Relaxed structures from a DFT study of the asymmetric 10.9° tilt grain boundary about [0001], (1 -2 1 0)/(1 -3 2 0) in hcp Ru

They can include metastable forms and reference structures, such as a clean host or a free molecule. Learned potentials proposed many of the starting structures, and made any amorphous part.

A form of the boundary (Ru430), relaxed in r2SCAN:
430
Lattice="8.5247 0 -0.0036 0 14.1798 -0.0029 0.0173 4.6788 48.4555" pbc="T T T"
Ru 3.197 5.121 0.648
Ru 7.46 5.121 0.647
Ru 3.197 0.393 0.673
Ru 7.46 0.393 0.673
Ru 1.065 1.966 0.655
Ru 5.328 1.965 0.654
Ru 1.065 6.696 0.671
Ru 5.328 6.697 0.671
Ru 3.197 9.85 0.703
Ru 7.46 9.85 0.702
Ru 1.065 11.422 0.698
Ru 5.328 11.422 0.698
Ru 3.198 2.757 1.995
Ru 7.459 2.757 1.995
Ru 1.066 4.332 1.991
Ru 5.328 4.332 1.99
Ru 3.197 7.492 2.024
Ru 7.461 7.492 2.024
Ru 5.328 9.062 2.049
Ru 3.197 12.209 2.05
Ru 7.46 12.208 2.05
Ru 1.066 13.78 2.028
Ru 5.328 13.778 2.028
Ru 1.065 9.063 2.051
Ru 1.066 1.96 3.343
Ru 5.329 1.96 3.34
Ru 3.198 5.128 3.33
Ru 7.46 5.128 3.33
Ru 3.197 0.384 3.371
Ru 7.46 0.383 3.372
Ru 1.066 6.704 3.367
Ru 5.328 6.703 3.357
Ru 3.198 9.856 3.404
Ru 7.459 9.856 3.404
Ru 1.066 11.42 3.409
Ru 5.328 11.421 3.407
Ru 3.199 2.752 4.674
Ru 7.459 2.753 4.674
Ru 1.066 4.332 4.655
Ru 5.327 4.332 4.654
Ru 3.197 7.506 4.727
Ru 7.462 7.506 4.726
Ru 1.066 13.767 4.733
Ru 5.328 13.769 4.732
Ru 1.066 9.077 4.76
Ru 5.328 9.078 4.765
Ru 3.199 12.202 4.764
Ru 7.46 12.202 4.764
Ru 1.067 1.943 6.023
Ru 5.328 1.939 6.019
Ru 3.192 5.141 5.984
Ru 7.466 5.138 5.981
Ru 1.065 6.732 6.09
Ru 5.329 6.73 6.07
Ru 3.197 9.859 6.142
Ru 7.461 9.859 6.142
Ru 1.067 11.422 6.135
Ru 5.329 11.421 6.139
Ru 3.197 14.551 6.071
Ru 7.461 14.551 6.07
Ru 3.197 2.753 7.332
Ru 7.46 2.752 7.332
Ru 1.066 4.322 7.283
Ru 5.328 4.333 7.28
Ru 3.196 7.519 7.424
Ru 7.462 7.524 7.428
Ru 1.066 13.764 7.442
Ru 5.33 13.764 7.435
Ru 1.066 9.096 7.536
Ru 5.328 9.094 7.524
Ru 3.196 12.209 7.502
Ru 7.463 12.206 7.504
Ru 3.169 5.124 8.587
Ru 7.486 5.126 8.579
Ru 5.33 1.944 8.691
Ru 1.068 1.954 8.697
Ru 5.328 6.655 8.687
Ru 1.071 6.718 8.775
Ru 3.198 14.545 8.78
Ru 7.462 14.546 8.779
Ru 3.202 9.91 8.887
Ru 7.458 9.906 8.885
Ru 1.068 11.422 8.927
Ru 5.331 11.448 8.912
Ru 5.331 4.279 9.839
Ru 1.058 4.311 9.885
Ru 3.197 2.768 9.969
Ru 7.463 2.763 9.969
Ru 3.362 7.616 10.087
Ru 7.288 7.592 10.094
Ru 1.07 9.069 10.247
Ru 1.068 13.788 10.19
Ru 5.33 13.787 10.187
Ru 5.337 9.18 10.298
Ru 3.198 12.193 10.326
Ru 7.464 12.193 10.327
Ru 3.267 5.213 11.104
Ru 7.404 5.227 11.091
Ru 5.329 2.046 11.339
Ru 1.066 2.069 11.343
Ru 3.197 14.668 11.473
Ru 7.463 14.668 11.473
Ru 1.07 11.478 11.768
Ru 5.334 11.451 11.773
Ru 3.155 9.833 11.921
Ru 7.523 9.841 11.918
Ru 5.113 7.064 12.196
Ru 2.197 7.274 12.161
Ru 8.449 7.269 12.162
Ru 5.34 4.457 12.422
Ru 1.068 4.597 12.414
Ru 7.464 2.949 12.575
Ru 3.193 2.952 12.576
Ru 1.068 14.013 12.897
Ru 5.329 14.018 12.896
Ru 3.199 12.43 13.054
Ru 7.463 12.43 13.055
Ru 3.272 5.46 13.575
Ru 7.39 5.481 13.582
Ru 1.069 9.398 13.714
Ru 5.338 9.483 13.657
Ru 5.328 2.346 13.973
Ru 1.065 2.372 13.963
Ru 3.347 7.995 14.155
Ru 7.307 7.971 14.156
Ru 3.195 14.983 14.16
Ru 7.464 14.985 14.161
Ru 1.068 11.936 14.577
Ru 5.331 11.961 14.588
Ru 1.059 4.872 14.949
Ru 3.202 10.467 14.906
Ru 7.458 10.466 14.909
Ru 5.33 4.852 15.001
Ru 3.196 3.344 15.175
Ru 7.462 3.341 15.174
Ru 1.069 7.414 15.623
Ru 1.066 14.472 15.623
Ru 5.329 14.47 15.632
Ru 5.328 7.379 15.712
Ru 3.196 12.95 15.856
Ru 7.463 12.947 15.853
Ru 3.17 5.905 16.075
Ru 7.484 5.908 16.082
Ru 1.065 9.949 16.392
Ru 5.328 9.949 16.407
Ru 1.066 2.834 16.594
Ru 5.33 2.826 16.604
Ru 3.195 8.439 16.801
Ru 7.462 8.443 16.798
Ru 3.196 15.475 16.849
Ru 7.461 15.475 16.849
Ru 1.067 12.453 17.354
Ru 5.329 12.451 17.351
Ru 1.065 5.385 17.522
Ru 5.327 5.391 17.524
Ru 3.196 10.937 17.638
Ru 7.461 10.937 17.639
Ru 3.196 3.856 17.787
Ru 7.46 3.856 17.789
Ru 1.065 7.935 18.267
Ru 5.328 7.936 18.283
Ru 1.065 14.968 18.311
Ru 5.328 14.965 18.314
Ru 3.197 13.448 18.569
Ru 7.46 13.449 18.57
Ru 3.193 6.411 18.658
Ru 7.464 6.41 18.661
Ru 5.328 10.445 19.147
Ru 1.065 3.339 19.24
Ru 5.327 3.335 19.245
Ru 1.065 10.446 19.151
Ru 3.196 8.93 19.475
Ru 7.461 8.93 19.476
Ru 3.197 15.986 19.505
Ru 7.46 15.986 19.506
Ru 1.065 5.894 20.124
Ru 5.327 5.894 20.127
Ru 1.065 12.958 20.053
Ru 5.327 12.958 20.055
Ru 3.198 4.363 20.416
Ru 7.458 4.363 20.416
Ru 3.198 11.443 20.351
Ru 7.459 11.443 20.351
Ru 1.065 8.422 20.967
Ru 5.327 8.424 20.974
Ru 1.064 15.492 20.975
Ru 5.327 15.491 20.976
Ru 3.197 6.904 21.292
Ru 7.459 6.904 21.292
Ru 3.196 13.967 21.253
Ru 7.459 13.967 21.253
Ru 1.064 10.943 21.833
Ru 5.327 10.943 21.836
Ru 1.065 3.856 21.882
Ru 5.327 3.855 21.884
Ru 3.196 2.327 22.164
Ru 7.459 2.327 22.164
Ru 3.195 9.428 22.151
Ru 7.459 9.427 22.151
Ru 1.064 13.469 22.732
Ru 5.327 13.468 22.733
Ru 1.064 6.396 22.765
Ru 5.327 6.397 22.766
Ru 3.195 11.948 23.025
Ru 7.459 11.948 23.026
Ru 3.197 4.872 23.063
Ru 7.458 4.872 23.063
Ru 1.064 8.921 23.636
Ru 5.326 8.921 23.636
Ru 1.064 16.007 23.635
Ru 5.326 16.006 23.636
Ru 3.195 14.481 23.92
Ru 7.458 14.481 23.921
Ru 3.196 7.401 23.951
Ru 7.458 7.402 23.951
Ru 1.063 4.368 24.535
Ru 5.326 4.368 24.537
Ru 1.063 11.447 24.505
Ru 5.326 11.447 24.505
Ru 3.195 2.843 24.821
Ru 7.458 2.842 24.821
Ru 3.196 9.928 24.82
Ru 7.458 9.928 24.82
Ru 1.062 6.901 25.431
Ru 5.326 6.901 25.431
Ru 1.063 13.977 25.393
Ru 5.325 13.977 25.394
Ru 3.195 5.381 25.724
Ru 7.458 5.38 25.724
Ru 3.195 12.452 25.691
Ru 7.457 12.453 25.691
Ru 1.063 9.422 26.305
Ru 5.326 9.421 26.305
Ru 1.063 16.522 26.292
Ru 5.325 16.522 26.293
Ru 3.194 7.906 26.621
Ru 7.457 7.906 26.624
Ru 3.194 14.993 26.572
Ru 7.457 14.993 26.575
Ru 1.062 4.882 27.204
Ru 5.325 4.882 27.203
Ru 1.063 11.945 27.165
Ru 5.325 11.945 27.165
Ru 3.194 3.358 27.48
Ru 7.457 3.357 27.482
Ru 3.195 10.425 27.482
Ru 7.456 10.426 27.489
Ru 1.064 14.485 28.041
Ru 5.324 14.486 28.04
Ru 1.063 7.406 28.106
Ru 5.324 7.406 28.105
Ru 3.195 12.955 28.33
Ru 7.456 12.954 28.332
Ru 3.195 5.891 28.401
Ru 7.456 5.891 28.403
Ru 1.062 2.863 28.951
Ru 5.325 2.863 28.951
Ru 1.06 9.919 28.981
Ru 5.325 9.919 28.981
Ru 3.194 15.514 29.212
Ru 7.456 15.51 29.217
Ru 3.194 8.403 29.309
Ru 7.457 8.403 29.305
Ru 1.058 12.438 29.795
Ru 5.329 12.437 29.798
Ru 1.061 5.4 29.887
Ru 5.325 5.401 29.888
Ru 3.194 3.884 30.142
Ru 7.456 3.881 30.146
Ru 3.194 10.913 30.173
Ru 7.456 10.913 30.189
Ru 1.061 14.993 30.668
Ru 5.326 14.993 30.669
Ru 1.06 7.911 30.818
Ru 5.325 7.912 30.818
Ru 3.195 13.458 30.933
Ru 7.456 13.464 30.934
Ru 3.193 6.398 31.105
Ru 7.455 6.396 31.103
Ru 1.06 3.374 31.607
Ru 5.325 3.374 31.607
Ru 1.059 10.406 31.658
Ru 5.326 10.41 31.656
Ru 3.191 16.023 31.852
Ru 7.455 16.014 31.862
Ru 3.194 8.9 32.049
Ru 7.457 8.9 32.064
Ru 1.037 12.941 32.375
Ru 5.352 12.944 32.381
Ru 1.059 5.902 32.603
Ru 5.325 5.899 32.601
Ru 3.194 11.469 32.745
Ru 3.192 4.378 32.825
Ru 7.455 4.377 32.834
Ru 7.453 11.435 32.834
Ru 1.06 15.508 33.282
Ru 5.325 15.505 33.282
Ru 1.063 8.383 33.547
Ru 3.192 13.997 33.456
Ru 7.463 13.977 33.508
Ru 5.32 8.382 33.551
Ru 3.191 6.887 33.868
Ru 7.453 6.913 33.879
Ru 1.057 3.864 34.296
Ru 5.327 3.865 34.296
Ru 1.214 10.878 34.3
Ru 5.175 10.854 34.302
Ru 3.193 16.503 34.483
Ru 7.456 16.477 34.493
Ru 7.452 9.45 34.742
Ru 3.183 9.366 34.8
Ru 1.132 13.368 34.875
Ru 5.25 13.388 34.882
Ru 1.058 6.419 35.402
Ru 5.322 6.419 35.402
Ru 3.192 4.831 35.56
Ru 7.454 4.836 35.559
Ru 1.057 15.9 35.881
Ru 5.328 15.897 35.881
Ru 7.453 14.252 36.043
Ru 3.181 14.392 36.035
Ru 0.072 11.58 36.294
Ru 6.324 11.575 36.295
Ru 3.409 11.785 36.26
Ru 0.999 9.007 36.538
Ru 5.367 9.016 36.536
Ru 3.187 7.398 36.683
Ru 7.452 7.37 36.688
Ru 1.058 4.18 36.984
Ru 5.324 4.181 36.984
Ru 3.193 16.803 37.118
Ru 7.455 16.78 37.113
Ru 1.117 13.621 37.365
Ru 5.254 13.636 37.353
Ru 1.058 6.655 38.13
Ru 5.323 6.656 38.13
Ru 3.185 9.668 38.158
Ru 7.451 9.78 38.209
Ru 3.191 5.062 38.27
Ru 7.453 5.061 38.267
Ru 5.159 11.233 38.37
Ru 1.233 11.257 38.363
Ru 1.059 16.086 38.488
Ru 5.324 16.081 38.487
Ru 7.463 14.537 38.571
Ru 3.19 14.569 38.617
Ru 3.191 7.401 39.545
Ru 7.453 7.427 39.529
Ru 1.063 8.943 39.571
Ru 5.32 8.939 39.569
Ru 1.059 4.303 39.677
Ru 5.324 4.304 39.677
Ru 7.451 12.131 39.682
Ru 3.193 12.193 39.77
Ru 3.191 16.905 39.766
Ru 7.454 16.895 39.759
Ru 1.035 13.723 39.877
Ru 5.352 13.725 39.87
Ru 3.193 9.755 40.932
Ru 7.455 9.753 40.92
Ru 3.192 5.085 41.021
Ru 7.455 5.085 41.015
Ru 1.058 6.643 40.952
Ru 5.326 6.64 40.954
Ru 1.06 11.325 41.028
Ru 5.325 11.33 41.032
Ru 1.062 16.097 41.125
Ru 5.325 16.096 41.124
Ru 3.193 14.516 41.176
Ru 7.455 14.527 41.173
Ru 3.192 7.428 42.318
Ru 7.454 7.427 42.322
Ru 1.06 8.99 42.315
Ru 5.325 8.99 42.314
Ru 1.06 4.298 42.387
Ru 5.324 4.298 42.385
Ru 3.192 12.119 42.387
Ru 7.456 12.117 42.367
Ru 3.193 16.91 42.438
Ru 7.455 16.905 42.434
Ru 1.056 13.71 42.476
Ru 5.329 13.708 42.472
Ru 3.193 5.08 43.724
Ru 7.455 5.081 43.723
Ru 1.062 6.647 43.693
Ru 5.323 6.647 43.692
Ru 3.193 9.77 43.692
Ru 7.456 9.771 43.696
Ru 1.06 11.343 43.73
Ru 5.324 11.343 43.73
Ru 3.194 14.517 43.802
Ru 7.455 14.517 43.802
Ru 1.062 16.096 43.782
Ru 5.323 16.097 43.783
Ru 3.193 7.428 45.05
Ru 7.455 7.429 45.047
Ru 1.062 8.993 45.052
Ru 5.323 8.993 45.053
Ru 3.194 12.145 45.099
Ru 7.455 12.145 45.09
Ru 1.062 13.721 45.126
Ru 5.324 13.721 45.127
Ru 3.193 16.889 45.116
Ru 7.456 16.889 45.114
Ru 1.061 18.465 45.085
Ru 5.324 18.465 45.085
Ru 3.193 5.071 46.428
Ru 7.456 5.069 46.428
Ru 1.061 6.64 46.407
Ru 5.325 6.64 46.407
Ru 3.194 9.787 46.407
Ru 7.456 9.786 46.405
Ru 1.061 11.357 46.432
Ru 5.325 11.357 46.432
Ru 3.194 14.517 46.466
Ru 7.455 14.517 46.466
Ru 1.062 16.092 46.462
Ru 5.324 16.092 46.462
Ru 3.194 7.427 47.758
Ru 7.457 7.427 47.758
Ru 1.062 8.998 47.754
Ru 5.325 8.999 47.754
Ru 3.193 12.152 47.786
Ru 7.456 12.153 47.785
Ru 1.062 13.728 47.809
Ru 5.325 13.728 47.808
Ru 3.193 16.883 47.802
Ru 7.456 16.883 47.801
Ru 1.062 18.456 47.784
Ru 5.324 18.456 47.783
